Relaxed structures: amorphous SiO2/HfO2 with an oxide layer of 75% Be and 25% Al

Each slab has the added oxide between SiO2 below and HfO2 above. Learned potentials melted, quenched and relaxed it. DFT then relaxed only its middle, for up to 12 steps.

A slab (Al2Be6Hf24O105Si24), relaxed in r2SCAN:
161
Lattice="10.5 0 0 0 10.5 0 0 0 28" pbc="T T F"
O 1.267 0.123 5.363
O 2.345 2.781 5.535
O 0.49 7.967 5.468
O 6.557 0.323 5.558
O 9.202 10.196 5.604
O 3.813 0.568 5.675
O 9.549 5.747 5.856
Si 0.176 9.542 5.935
Si 2.338 1.19 5.993
O 1.743 5.409 6.02
O 5.148 8.707 5.964
O 7.135 4.186 6.181
O 4.388 4.452 6.248
Si 5.132 10.328 6.22
Si 0.481 6.482 6.253
O 7.004 6.656 6.277
Si 2.765 4.144 6.39
Si 7.849 10.387 6.488
Si 8.097 5.47 6.557
Si 6.256 7.944 6.895
Si 5.749 4.013 7.072
O 7.51 8.94 7.159
O 0.181 9.492 7.549
O 1.971 1.234 7.576
O 5.652 2.505 7.626
O 7.8 0.941 7.75
O 5.297 0.058 7.846
O 0.517 6.892 7.827
O 2.685 3.723 7.961
O 8.501 5.274 8.132
O 5.387 7.601 8.226
Si 6.307 1.23 8.397
O 5.978 4.854 8.462
Si 0.326 8.301 8.618
Si 2.272 2.344 8.706
Si 7.388 5.048 9.275
O 0.788 2.499 9.431
Si 5.853 7.411 9.76
O 1.438 8.545 9.78
O 6.442 1.5 9.941
O 7.118 6.423 10.044
O 9.626 8.465 10.058
O 6.658 8.786 10.126
O 3.028 2.352 10.157
O 8.019 3.978 10.273
O 4.578 6.913 10.589
Si 1.548 2.875 10.846
Si 8.09 8.885 10.865
O 8.271 10.45 11.072
O 1.329 4.405 11.204
Si 0.562 8.701 11.169
Si 7.047 1 11.375
Si 8.06 3.754 11.88
O 0.516 10.059 11.975
O 1.139 2.029 12.149
O 7.853 2.176 12.127
O 5.846 0.401 12.183
Si 4.427 6.503 12.165
O 0.629 7.508 12.219
O 8.185 8.021 12.214
O 2.989 0.139 12.447
Be 0.441 4.686 12.364
O 4.061 4.961 12.478
O 9.487 4.138 12.621
O 6.939 4.582 12.613
O 3.11 7.281 12.675
Si 1.52 0.603 12.832
O 5.822 6.988 12.804
Al 4.453 0.793 13.104
O 4.426 2.499 13.303
Si 1.685 6.967 13.372
Si 7.09 7.787 13.429
O 1.054 5.474 13.583
Si 4.14 3.966 13.769
O 6.551 9.17 13.989
Be 6.833 4.476 14.097
Be 9.405 3.781 14.192
O 1.302 0.761 14.44
O 5.377 4.613 14.675
O 7.786 7.039 14.701
O 4.372 0.091 14.759
O 0.198 3.328 14.821
O 2.851 4.018 14.789
Be 1.291 4.488 14.846
O 1.823 7.556 14.852
O 8.068 4.017 14.95
Al 5.308 9.098 15.197
Be 0.503 1.849 15.346
O 4.731 7.354 15.299
Be 5.138 5.861 15.629
Hf 3.112 0.476 16.358
O 9.766 1.31 16.358
O 1.3 5.163 16.447
O 4.224 2.257 16.53
Hf 2.934 7.52 16.505
O 1.654 2.046 16.648
O 4.114 9.173 16.624
O 6.625 9.248 16.601
O 3.89 5.583 16.712
O 6.463 5.671 16.679
Hf 7.798 7.396 16.681
O 1.737 9.335 16.783
O 7.108 2.098 16.924
Hf 2.904 3.766 16.957
Hf 7.932 4.024 16.992
O 9.192 8.845 17.091
Hf 8.194 0.28 17.156
O 9.037 5.94 17.272
O 9.569 3.628 18.063
Hf 0.286 5.404 18.126
O 4.249 0.448 18.227
Hf 0.26 1.943 18.187
Hf 5.458 2.12 18.194
Hf 0.388 9.227 18.208
Hf 5.239 5.688 18.338
Hf 5.331 9.157 18.3
O 4.149 7.437 18.421
O 4.269 3.845 18.504
O 1.176 7.288 18.475
O 6.77 7.427 18.613
O 6.765 0.296 18.723
O 9.463 0.379 18.664
O 1.563 3.8 18.669
O 6.769 3.982 18.685
O 1.508 0.389 18.768
O 5.604 5.609 20.346
O 0.36 2.109 20.356
O 5.606 2.115 20.361
O 0.352 5.613 20.36
O 0.353 9.104 20.361
O 5.607 9.105 20.354
O 8.133 2.111 20.549
O 2.878 5.609 20.548
O 2.881 9.107 20.549
O 2.884 2.107 20.555
O 8.131 5.612 20.558
O 8.132 9.113 20.562
Hf 1.769 0.357 20.84
Hf 7.02 0.361 20.845
Hf 1.768 3.858 20.839
Hf 7.017 3.862 20.84
Hf 1.763 7.358 20.843
Hf 7.019 7.36 20.84
Hf 4.352 2.109 21.944
Hf 9.604 2.111 21.938
Hf 4.354 5.608 21.931
Hf 9.602 5.61 21.947
Hf 4.353 9.106 21.937
Hf 9.604 9.11 21.948
O 0.397 0.36 22.311
O 5.646 0.358 22.312
O 0.397 3.862 22.311
O 5.646 3.865 22.312
O 0.396 7.361 22.321
O 5.645 7.355 22.307
O 3.206 0.356 22.368
O 8.457 0.367 22.373
O 3.206 3.86 22.365
O 8.455 3.859 22.368
O 3.205 7.358 22.364
O 8.454 7.361 22.373

A slab (Al2Be6Hf24O105Si24), relaxed in r2SCAN:
161
Lattice="10.5 0 0 0 10.5 0 0 0 28" pbc="T T F"
O 7.506 3.908 5.186
O 5.923 6.235 5.376
O 10.264 2.8 5.464
Si 6.281 4.722 5.947
Si 8.931 3.667 5.972
O 4.933 3.802 6.019
O 3.517 6.931 6.005
O 5.306 8.948 6.018
O 1.143 0.468 6.094
O 2.437 2.69 6.1
Si 5.055 7.336 6.242
O 4.754 1.205 6.312
O 9.44 5.187 6.282
Si 0.943 2.064 6.379
O 1.452 8.335 6.5
Si 3.985 2.627 6.649
O 1.377 5.684 6.825
Si 2.263 7.018 7.008
Si 4.836 10.209 6.976
Si 1.723 9.815 7.079
O 8.547 2.899 7.355
O 6.855 5.044 7.437
O 3.308 9.922 7.404
Si 10.419 5.594 7.504
O 5.298 7.05 7.829
O 0.447 2.175 7.949
O 3.798 2.827 8.253
O 10.167 6.987 8.28
O 5.816 10.239 8.282
Si 6.586 6.3 8.421
Si 9.658 3 8.534
O 7.691 7.498 8.486
O 1.031 9.946 8.5
O 2.628 7.058 8.589
O 10.247 4.505 8.686
Si 9.05 7.444 9.354
Si 5.789 0.494 9.711
Si 3.764 2.575 9.844
O 9.475 8.901 9.85
O 6.808 1.719 9.879
O 9.281 2.36 9.92
O 4.278 1.028 9.969
O 6.41 5.831 9.986
Si 2.778 7.626 10.038
O 4.124 8.517 10.015
Si 0.465 9.556 10.002
O 2.215 2.774 10.366
O 1.472 8.391 10.545
O 8.848 6.377 10.585
Si 7.951 2.353 10.838
O 4.656 3.464 10.821
O 6.114 9.902 10.895
Si 7.556 5.533 11.135
O 3.122 6.428 11.077
O 0.302 0.101 11.206
O 7.692 3.914 11.192
Si 4.826 9.067 11.335
Si 1.929 2.897 11.945
O 8.294 1.455 12.109
O 3.684 9.863 12.104
Be 4.889 3.722 12.258
O 5.179 7.76 12.323
Al 9.931 0.973 12.433
O 0.431 2.421 12.44
Si 3.942 6.524 12.429
O 3.064 1.949 12.656
O 7.273 5.932 12.693
O 1.816 4.272 12.79
O 4.712 5.178 12.821
Si 3.391 0.471 13.209
O 5.711 3.119 13.514
Be 0.568 3.667 13.48
Be 6.257 8.001 13.626
O 3.075 6.997 13.688
O 7.068 9.252 13.818
O 4.785 0.616 14.022
O 2.169 10.4 14.054
O 9.818 0.711 14.305
Hf 6.308 5.085 14.292
Si 5.524 1.91 14.614
O 10.367 3.392 14.782
O 5.811 7.083 14.826
O 7.03 1.46 15.145
O 0.602 8.052 15.304
Hf 7.896 10.004 15.343
Si 10.327 1.918 15.377
O 7.476 4.189 15.538
Hf 3.78 6.761 15.456
Hf 1.483 9.803 15.741
O 4.775 5.028 15.819
O 4.748 2.406 15.914
O 8.238 8.01 15.859
O 1.224 1.459 16.067
O 3.256 8.583 16.142
Be 0.861 6.809 16.175
Be 9.757 8.175 16.237
Al 7.72 2.686 16.307
O 2.154 6.041 16.438
O 9.22 1.848 16.63
O 9.862 9.797 16.649
O 6.55 9.778 16.948
O 10.171 6.898 17.158
Hf 6.96 7.519 17.331
Hf 5.036 3.747 17.433
O 2.815 3.745 17.478
O 2.392 10.38 17.516
O 6.763 2.529 17.765
Hf 2.361 1.863 17.934
O 6.574 5.564 17.974
O 4.914 7.4 18.072
Hf 3.342 8.728 18.164
Hf 2.366 5.489 18.436
Hf 9.762 0.487 18.458
Hf 6.021 0.702 18.53
O 4.377 2.012 18.521
O 1.871 7.495 18.596
O 8.246 7.765 18.735
O 0.633 1.872 18.79
Be 5.507 6.088 18.998
Hf 10.19 7.364 19.049
O 7.875 0.101 19.104
O 4.332 4.996 19.088
O 0.617 5.177 19.139
O 0.331 9.461 19.12
O 4.544 9.943 19.151
O 2.537 0.861 20.747
O 6.038 0.865 20.747
O 9.538 0.86 20.748
O 2.536 6.108 20.731
O 6.034 6.112 20.73
O 9.54 6.109 20.734
O 2.537 3.579 20.932
O 6.039 3.584 20.934
O 9.541 3.579 20.93
O 2.536 8.834 20.938
O 6.038 8.837 20.942
O 9.536 8.833 20.938
Hf 0.789 4.696 21.213
Hf 4.287 4.695 21.212
Hf 7.79 4.695 21.211
Hf 0.787 9.948 21.23
Hf 4.287 9.948 21.229
Hf 7.788 9.949 21.232
Hf 2.538 2.111 22.329
Hf 6.039 2.113 22.329
Hf 9.54 2.113 22.329
Hf 2.536 7.354 22.32
Hf 6.036 7.355 22.32
Hf 9.537 7.357 22.322
O 0.79 0.814 22.706
O 4.288 0.813 22.705
O 7.788 0.816 22.706
O 0.787 3.258 22.748
O 4.287 3.256 22.745
O 7.791 3.258 22.744
O 0.79 6.059 22.69
O 4.285 6.058 22.688
O 7.785 6.061 22.684
O 4.285 8.499 22.749
O 0.785 8.501 22.751
O 7.788 8.501 22.753

A slab (Al2Be6Hf24O105Si24), relaxed in r2SCAN:
161
Lattice="10.5 0 0 0 10.5 0 0 0 28" pbc="T T F"
O 0.204 5.249 5.354
O 2.096 7.242 5.487
O 9.776 2.42 5.609
O 10 7.893 5.71
O 7.37 8.236 5.692
O 7.091 1.838 5.755
O 4.869 7.239 5.823
O 8.949 10.359 5.818
Si 0.604 6.722 5.975
Si 8.625 1.405 6.241
Si 10.411 3.842 6.191
Si 3.409 7.758 6.332
Si 8.78 8.806 6.291
O 4.255 3.054 6.359
O 3.461 9.398 6.357
Si 6.324 7.329 6.545
Si 5.748 2.313 6.642
O 7.015 5.874 6.734
O 1.421 3.504 6.774
O 9.135 4.276 7.104
O 5.224 0.851 7.163
Si 2.862 2.906 7.281
Si 3.783 0.12 7.388
O 2.651 1.291 7.35
O 6.499 3.457 7.514
Si 7.624 4.631 7.558
O 0.657 6.54 7.592
O 3.221 7.095 7.81
O 8.755 1.414 7.884
O 8.639 8.682 7.94
O 6.136 8.044 8.009
Si 1.826 6.92 8.634
O 3.176 3.6 8.739
O 3.758 9.966 8.849
Si 7.291 8.768 8.899
O 7.843 4.937 9.122
O 7.026 10.352 9.147
O 1.543 8.375 9.244
Si 8.058 1.115 9.3
O 2.01 5.763 9.739
O 7.352 2.438 9.925
Si 2.531 9.506 9.874
Si 3.009 4.532 10.027
O 9.361 0.882 10.192
O 1.407 0.128 10.308
O 7.7 8.136 10.344
Si 7.923 3.902 10.392
O 4.489 5.08 10.449
Si 10.489 0.232 11.107
O 9.392 3.699 11.1
O 2.44 3.626 11.247
O 3.254 8.923 11.168
O 6.929 4.553 11.499
O 9.716 9.415 11.654
Si 5.368 4.727 11.762
Si 8.195 8.811 11.766
O 0.312 1.503 12.205
O 7.049 9.843 12.213
O 4.759 3.367 12.425
Si 9.827 2.905 12.474
Si 3.159 3.274 12.67
Si 2.871 8.873 12.775
O 5.075 5.868 12.896
O 8.335 7.666 12.947
Be 1.646 0.904 13.015
O 1.639 9.909 13.014
O 8.523 2.249 13.069
O 2.662 7.34 13.217
O 2.678 1.937 13.336
O 0.18 3.94 13.427
Al 5.808 9.849 13.43
O 4.157 9.473 13.521
Be 3.549 6.19 13.583
O 2.744 4.59 13.658
O 5.898 0.903 14.217
Al 7.594 1.474 14.289
Be 5.677 6.04 14.294
Si 7.742 7.581 14.432
Si 1.297 4.402 14.549
O 6.291 8.421 14.466
O 7.142 6.076 14.807
O 8.272 10.452 14.885
O 4.446 6.436 15.161
O 7.327 2.89 15.349
O 1.329 5.755 15.44
Be 5.138 1.326 15.521
O 4.657 2.843 15.615
O 1.395 3.209 15.613
Be 5.987 3.55 15.7
Be 5.244 7.906 15.654
O 8.645 7.84 15.771
O 4.027 0.721 16.577
Hf 2.855 6.487 16.615
O 4.047 8.38 16.575
Hf 7.997 9.865 16.689
O 6.533 0.921 16.828
Hf 2.883 2.584 16.794
O 6.443 7.896 16.848
O 1.514 0.905 16.945
O 6.275 4.551 16.896
O 1.546 8.093 16.928
O 9.101 1.164 16.984
O 9.016 4.485 16.96
Hf 7.748 6.173 17.044
O 3.294 4.577 17.136
Hf 7.96 2.759 17.322
Hf 2.688 9.786 17.273
O 9.511 9.527 18.029
Hf 0.072 1.044 18.342
O 9.313 6.531 18.27
Hf 5.314 0.952 18.419
Hf 0.035 4.486 18.401
Hf 4.945 4.578 18.438
O 4.082 6.478 18.397
Hf 0.191 7.956 18.418
O 4.138 2.64 18.502
Hf 5.282 8.114 18.455
O 1.4 2.9 18.601
O 9.429 2.804 18.816
O 1.336 6.129 18.774
O 6.63 6.223 18.825
O 6.681 9.749 18.827
O 4.066 9.791 18.76
O 6.644 2.7 18.865
O 1.388 9.778 18.912
O 0.257 1.006 20.499
O 5.506 1.005 20.5
O 0.257 4.504 20.496
O 5.506 4.505 20.502
O 0.255 8.011 20.498
O 5.506 8.004 20.498
O 2.785 1.009 20.693
O 8.035 1.002 20.699
O 2.785 4.508 20.695
O 8.033 4.502 20.695
O 2.784 8.01 20.691
O 8.034 8.006 20.697
Hf 1.671 2.758 20.981
Hf 6.919 2.752 20.985
Hf 1.67 6.26 20.979
Hf 6.92 6.254 20.984
Hf 1.667 9.759 20.98
Hf 6.92 9.755 20.984
Hf 4.254 1.006 22.085
Hf 9.507 1.004 22.087
Hf 4.256 4.507 22.086
Hf 9.507 4.503 22.082
Hf 4.254 8.008 22.082
Hf 9.507 8.007 22.085
O 0.302 2.758 22.455
O 3.109 2.759 22.51
O 5.551 2.755 22.459
O 8.36 2.755 22.512
O 0.303 6.259 22.452
O 3.11 6.26 22.506
O 5.553 6.259 22.458
O 8.362 6.254 22.507
O 0.298 9.759 22.454
O 3.103 9.759 22.509
O 5.545 9.755 22.452
O 8.355 9.755 22.517

A slab (Al2Be6Hf24O105Si24), relaxed in r2SCAN:
161
Lattice="10.5 0 0 0 10.5 0 0 0 28" pbc="T T F"
O 7.592 0.254 5.433
O 5.003 0.852 5.424
O 8.409 8.034 5.438
O 2.281 0.068 5.71
O 10.147 10.115 5.659
O 7.334 5.437 5.811
O 4.732 4.597 5.873
O 6.743 2.852 5.979
Si 8.635 9.6 5.961
Si 6.46 1.243 6.093
O 2.041 4.934 6.147
Si 3.574 0.929 6.222
O 3.147 2.494 6.177
O 9.927 5.965 6.244
Si 8.407 6.592 6.269
Si 6.264 4.363 6.428
Si 3.355 4.049 6.562
Si 0.918 10.482 6.608
Si 0.693 5.272 7.014
O 0.814 1.424 7.33
O 8.428 9.501 7.57
O 3.861 0.274 7.697
O 6.341 0.931 7.686
O 0.218 3.897 7.679
O 7.872 6.981 7.761
O 0.94 9.397 7.812
O 5.873 8.886 7.877
O 6.105 4.55 8.06
O 3.555 4.084 8.187
O 1.153 6.205 8.242
Si 7.405 8.448 8.265
Si 5.293 10.36 8.338
Si 0.314 2.493 8.42
O 9.287 2.164 8.813
Si 4.897 4.13 9.101
Si 0.494 9.457 9.37
O 1.363 2.422 9.625
O 5.341 2.738 9.77
Si 0.942 6.583 9.794
O 0.138 7.97 9.832
O 9.721 10.362 9.805
O 7.665 8.484 9.883
O 5.202 10.347 9.951
Si 9.052 1.295 10.184
O 4.635 5.219 10.245
O 1.818 9.896 10.186
O 4.584 7.84 10.305
O 2.345 6.565 10.58
O 7.523 1.414 10.691
O 10.439 5.675 10.708
Si 3.929 6.496 10.931
Si 6.314 2.487 11.059
Si 4.957 9.205 11.086
Si 1.082 2.306 11.209
O 7.084 3.929 11.303
O 10.041 1.825 11.394
Si 7.681 8.236 11.5
O 7.633 6.606 11.715
Si 2.17 10.145 11.742
O 2.226 1.303 11.809
O 1.226 3.789 11.771
O 6.285 8.945 11.991
O 3.685 9.642 12.009
Si 0.197 4.967 12.128
O 5.332 2.063 12.253
Si 7.594 5.093 12.29
O 8.895 8.89 12.398
O 4.205 6.443 12.498
O 0.978 9.531 12.644
O 9.154 4.655 12.714
O 0.753 5.569 13.53
Si 10.075 9.308 13.495
Hf 3.832 2.067 13.618
O 6.6 5.066 13.596
Al 4.809 5.504 13.796
O 1.713 2.569 13.913
O 3.677 4.173 13.995
O 9.864 0.238 14.327
O 2.886 0.376 14.316
Be 9.757 5.207 14.319
O 10.291 8.228 14.656
O 8.714 6.184 14.843
Hf 1.848 4.332 14.987
O 5.019 1.985 15.092
Hf 1.077 1.181 15.204
O 10.292 4.071 15.275
O 5.246 6.173 15.341
Be 2.927 9.724 15.344
Al 7.049 5.737 15.354
Be 8.87 0.525 15.735
O 7.759 1.555 15.717
O 3.742 8.575 15.806
O 2.068 2.655 16.313
Hf 9.374 7.6 16.341
O 1.735 10.1 16.301
O 7.325 4.302 16.469
O 2.288 5.649 16.468
O 8.626 9.547 16.52
O 10.044 1.562 16.641
Hf 6.223 2.324 16.559
O 7.27 7.044 16.617
Hf 4.57 7.36 17.018
Hf 9.507 3.685 17.104
O 9.817 5.779 17.33
O 4.522 2.957 17.638
O 0.559 7.907 17.733
O 6.13 0.681 17.788
O 5.48 8.859 17.993
Be 10.063 0.907 18.074
Be 4.447 4.402 18.086
O 5.403 5.616 18.056
Be 4.895 10.356 18.148
Hf 2.485 2.444 18.243
O 0.699 3.828 18.192
Hf 1.349 5.88 18.206
Hf 1.835 9.408 18.212
Hf 7.464 9.593 18.203
Hf 7.4 5.828 18.3
O 3.06 7.595 18.532
O 3.499 0.427 18.58
O 0.983 0.731 18.562
O 8.299 7.71 18.746
O 8.747 0.549 18.767
O 8.397 4.144 18.775
O 3.057 4.421 18.788
O 1.974 2.434 20.391
O 7.223 2.437 20.402
O 1.971 5.938 20.395
O 7.219 5.939 20.408
O 1.97 9.429 20.391
O 7.217 9.432 20.404
O 4.503 2.433 20.592
O 9.75 2.435 20.596
O 4.502 5.933 20.589
O 9.748 5.935 20.596
O 4.499 9.431 20.597
O 9.746 9.43 20.6
Hf 3.389 0.681 20.874
Hf 8.638 0.682 20.886
Hf 3.388 4.182 20.874
Hf 8.636 4.183 20.888
Hf 3.385 7.681 20.877
Hf 8.632 7.683 20.89
Hf 0.728 2.431 21.979
Hf 5.973 2.431 21.986
Hf 0.722 5.931 21.982
Hf 5.967 5.932 21.989
Hf 0.726 9.429 21.981
Hf 5.971 9.431 21.989
O 2.021 0.679 22.345
O 2.021 4.178 22.348
O 4.826 0.683 22.408
O 7.268 0.684 22.357
O 10.081 0.683 22.408
O 4.824 4.185 22.405
O 7.267 4.179 22.363
O 10.08 4.185 22.41
O 2.021 7.684 22.355
O 4.824 7.679 22.408
O 7.267 7.687 22.368
O 10.079 7.679 22.412

A slab (Al2Be6Hf24O105Si24), relaxed in r2SCAN:
161
Lattice="10.5 0 0 0 10.5 0 0 0 28" pbc="T T F"
O 1.678 7.81 5.229
O 2.26 10.498 5.462
O 1.025 2.388 5.671
O 1.518 5.007 5.727
O 9.948 6.637 5.694
O 4.038 8.484 5.881
O 7.526 5.428 6
Si 1.042 6.544 6.011
Si 2.509 8.99 5.987
Si 2.102 1.363 6.337
O 3.497 2.172 6.327
O 5.747 3.474 6.402
Si 0.705 3.779 6.446
O 9.637 4.157 6.42
O 5.216 6.1 6.362
O 5.687 0.768 6.487
Si 9.001 5.64 6.548
Si 6.244 4.941 6.848
Si 4.978 2.168 6.941
Si 4.938 7.596 6.889
O 6.199 8.6 7.162
O 8.678 8.784 7.166
O 2.074 9.091 7.54
O 1.365 6.654 7.609
Si 6.011 10.142 7.628
O 1.629 1.094 7.885
O 0.963 3.523 8.049
O 8.922 6.267 8.04
O 7.383 0.137 8.296
O 9.574 1.588 8.345
O 4.189 7.248 8.258
Si 8.998 7.885 8.365
O 6.573 4.87 8.454
Si 1.471 7.997 8.535
O 4.911 2.234 8.584
Si 0.591 2.062 8.689
O 4.709 10.22 8.654
O 10.448 8.305 8.962
Si 8.236 1.189 9.164
O 7.542 2.616 9.396
Si 4.654 1.015 9.638
Si 7.106 4.076 9.725
Si 3.82 7.397 9.83
O 8.168 7.734 9.867
O 2.281 7.806 9.917
O 0.89 2.084 10.288
O 4.092 5.884 10.334
O 3.255 1.053 10.42
O 8.275 4.971 10.411
O 8.394 0.494 10.614
O 5.778 0.935 10.787
O 5.945 4.051 10.9
Si 8.11 6.518 10.876
O 4.418 8.303 11.145
Si 2.249 2.059 11.172
Si 5.241 5.408 11.32
O 6.428 6.605 11.345
O 2.904 3.502 11.419
Si 7.08 0.356 11.569
Be 5.978 8.143 11.771
O 6.805 9.354 12.036
O 8.922 6.532 12.277
Be 3.225 4.247 12.649
O 1.942 1.399 12.682
Be 3.985 8.377 12.664
O 7.338 1.408 12.796
O 4.468 5.332 12.799
O 9.994 1.203 12.95
Be 0.713 0.388 13.133
O 5.243 7.703 13.36
Si 8.687 1.743 13.626
Hf 8.601 5.324 13.795
Be 1.877 2.363 13.905
O 0.869 9.568 13.913
O 8.795 3.346 13.965
O 2.541 3.782 13.95
O 6.708 5.469 13.951
O 3.371 8.915 14.076
Si 5.332 6.227 14.221
Si 1.869 8.788 14.849
O 6.112 10.239 14.886
O 8.532 0.847 15.033
Al 5 8.875 14.988
O 1.652 7.196 15.226
O 1.446 1.878 15.281
Al 3.588 3.798 15.323
O 4.427 5.338 15.297
O 8.942 6.419 15.345
O 4.579 2.404 15.427
O 5.543 7.309 15.628
Si 7.51 10.328 15.691
O 1.966 9.517 16.353
O 7.861 8.957 16.508
O 4.476 9.59 16.597
Hf 5.003 1.108 16.764
Hf 1.316 0.903 16.887
O 2.893 4.371 16.896
Hf 1.435 6.142 16.911
O 10.245 4.926 16.969
O 7.04 0.661 17.118
O 6.799 5.344 17.196
O 9.915 0.375 17.341
Hf 4.854 6.2 17.285
Hf 8.676 6.403 17.266
O 0.076 7.444 17.608
O 3.193 1.303 17.669
O 3.004 7.165 17.707
Be 8.519 1.051 17.903
O 5.238 2.623 18.166
O 8.46 2.597 18.247
Hf 3.385 9.114 18.27
O 1.187 2.425 18.366
O 5.336 7.77 18.386
Hf 6.759 9.178 18.406
Hf 6.792 3.839 18.545
Hf 10.029 9.168 18.499
Hf 3.132 3.276 18.571
Hf 10.216 3.751 18.568
O 8.318 7.852 18.697
O 1.485 9.902 18.873
O 4.865 4.95 18.95
O 1.48 4.951 18.972
O 8.559 5.063 19.003
O 5.014 10.294 18.968
O 8.378 10.412 19.064
O 3.214 3.841 20.622
O 6.717 3.842 20.623
O 10.217 3.843 20.625
O 3.216 9.092 20.611
O 6.713 9.094 20.612
O 10.216 9.097 20.61
O 3.215 1.118 20.806
O 6.715 1.118 20.809
O 10.216 1.123 20.807
O 3.216 6.365 20.817
O 6.717 6.366 20.815
O 10.216 6.368 20.805
Hf 1.465 0.003 21.093
Hf 4.964 0.002 21.091
Hf 8.466 0.005 21.092
Hf 1.465 5.251 21.106
Hf 4.966 5.252 21.107
Hf 8.466 5.251 21.107
Hf 3.216 2.584 22.201
Hf 6.716 2.584 22.204
Hf 10.216 2.584 22.205
Hf 3.216 7.84 22.198
Hf 6.717 7.84 22.198
Hf 10.216 7.839 22.192
O 1.466 1.434 22.624
O 4.964 1.435 22.622
O 8.465 1.435 22.626
O 1.467 3.877 22.578
O 4.964 3.877 22.576
O 8.465 3.877 22.58
O 1.461 6.69 22.627
O 4.966 6.69 22.63
O 8.47 6.691 22.627
O 1.464 9.13 22.564
O 4.964 9.131 22.565
O 8.462 9.13 22.561

A slab (Al2Be6Hf24O105Si24), relaxed in r2SCAN:
161
Lattice="10.5 0 0 0 10.5 0 0 0 28" pbc="T T F"
O 0.426 2.668 5.22
O 3.056 2.138 5.342
O 5.72 2.302 5.285
O 8.345 2.953 5.372
O 6.562 4.777 5.851
Si 6.883 3.196 5.98
Si 4.426 1.811 6.133
Si 9.728 3.36 6.08
Si 1.737 2.535 6.176
O 10.031 4.957 6.206
O 4.343 6.039 6.175
O 3.531 8.483 6.253
O 1.696 6.511 6.354
O 4.562 0.267 6.509
Si 3.181 6.99 6.755
O 1.871 3.975 6.944
Si 5.746 5.693 6.899
Si 0.891 5.282 7.046
O 1.403 1.349 7.252
O 6.633 6.939 7.387
Si 4.098 9.515 7.376
O 4.299 2.592 7.556
O 6.863 2.815 7.575
O 9.836 2.84 7.635
O 9.449 0.381 8.11
Si 0.095 1.511 8.207
O 5.412 4.876 8.261
O 5.341 8.984 8.265
Si 5.512 3.273 8.375
O 3.284 7.019 8.39
O 7.892 8.933 8.437
O 2.936 9.624 8.528
O 0.522 5.616 8.584
Si 6.588 8.017 8.592
Si 8.636 10.112 9.279
Si 2.841 8.239 9.397
O 0.72 1.491 9.726
O 5.479 2.756 9.877
O 1.344 7.802 9.871
Si 0.581 6.377 9.981
O 6.376 7.274 9.999
O 7.761 0.588 10.252
O 9.585 9.374 10.363
O 9.641 6.786 10.617
O 3.304 4.096 10.728
O 3.763 8.359 10.663
O 3.313 1.537 10.843
Si 4.287 2.823 10.968
Si 1.677 1.419 11.074
O 1.122 5.388 11.097
Si 9.375 8.167 11.388
Si 6.634 6.943 11.536
Si 2.036 4.251 11.748
O 6.774 5.337 11.692
Si 7.486 1.084 11.794
O 1.475 0.079 11.937
O 7.646 2.732 11.852
O 1.304 2.807 11.869
Be 3.779 7.907 12.027
O 7.856 7.955 11.964
O 6.034 0.666 12.3
O 5.104 3.249 12.32
Si 6.611 3.854 12.406
O 5.3 7.463 12.487
O 10.203 8.647 12.761
O 8.527 0.446 12.935
O 2.517 7.785 12.971
Al 1.456 9.267 13.064
O 2.496 4.814 13.163
Be 9.084 9.575 13.477
Be 5.48 0.861 13.689
O 6.858 4.104 13.983
Al 2.591 6.273 13.999
O 4.02 0.925 14.085
O 7.004 6.736 14.142
Si 5.544 7.434 14.165
Be 8.172 0.676 14.597
O 4.252 6.609 14.69
O 1.881 9.855 14.703
Si 7.325 5.33 14.921
O 5.466 8.849 14.857
O 8.703 9.49 14.917
Si 2.711 0.78 14.971
O 6.55 0.817 14.986
O 1.614 1.922 15.122
O 8.816 5.079 15.42
O 9.206 1.295 15.607
O 2.043 6.136 15.651
Be 0.23 1.813 15.868
Be 3.423 6.833 16.105
O 6.376 5.559 16.197
Hf 5.6 10.209 16.294
O 3.47 0.42 16.517
Hf 9.201 9.991 16.769
O 0.209 3.121 17.012
O 3.47 8.23 16.964
O 0.501 0.563 17.069
O 0.22 8.551 17.131
O 3.764 3.318 17.207
O 3.847 5.782 17.228
O 7.186 9.21 17.188
O 7.224 3.394 17.33
Hf 9.062 4.482 17.298
Hf 2.015 4.747 17.376
Hf 1.984 9.665 17.421
O 0.207 5.611 17.455
Hf 5.452 4.55 17.595
O 5.602 0.954 18.06
O 8.536 6.191 18.324
O 8.851 0.832 18.407
Hf 3.781 1.923 18.608
Hf 0.305 1.916 18.671
Hf 7.276 2.001 18.735
Hf 0.123 7.21 18.658
Hf 3.832 7.226 18.742
Hf 7.186 7.675 18.686
O 2.159 0.734 18.836
O 5.686 6.135 18.826
O 2.05 6.106 18.888
O 1.92 3.309 19.071
O 1.965 8.587 19.136
O 5.446 3.243 19.234
O 9.081 3.299 19.157
O 5.374 8.623 19.18
O 8.998 8.561 19.177
O 0.224 2.167 20.811
O 3.727 2.167 20.807
O 7.234 2.165 20.811
O 0.224 7.419 20.8
O 3.726 7.42 20.801
O 7.23 7.414 20.803
O 0.222 4.693 21.002
O 3.724 4.692 21.004
O 7.227 4.692 21.003
O 0.224 9.946 20.994
O 3.728 9.946 20.997
O 7.227 9.942 20.992
Hf 1.972 3.578 21.293
Hf 5.475 3.58 21.294
Hf 8.975 3.575 21.297
Hf 1.974 8.831 21.281
Hf 5.476 8.829 21.284
Hf 8.976 8.825 21.28
Hf 0.224 0.91 22.39
Hf 3.727 0.914 22.389
Hf 7.228 0.907 22.39
Hf 0.223 6.167 22.386
Hf 3.723 6.168 22.387
Hf 7.226 6.165 22.389
O 1.977 2.205 22.764
O 5.474 2.206 22.764
O 8.976 2.202 22.772
O 1.972 5.018 22.817
O 5.475 5.02 22.816
O 8.973 5.016 22.82
O 1.972 7.459 22.753
O 5.471 7.46 22.759
O 8.975 7.457 22.759
O 1.975 10.264 22.809
O 5.48 10.264 22.813
O 8.974 10.259 22.81
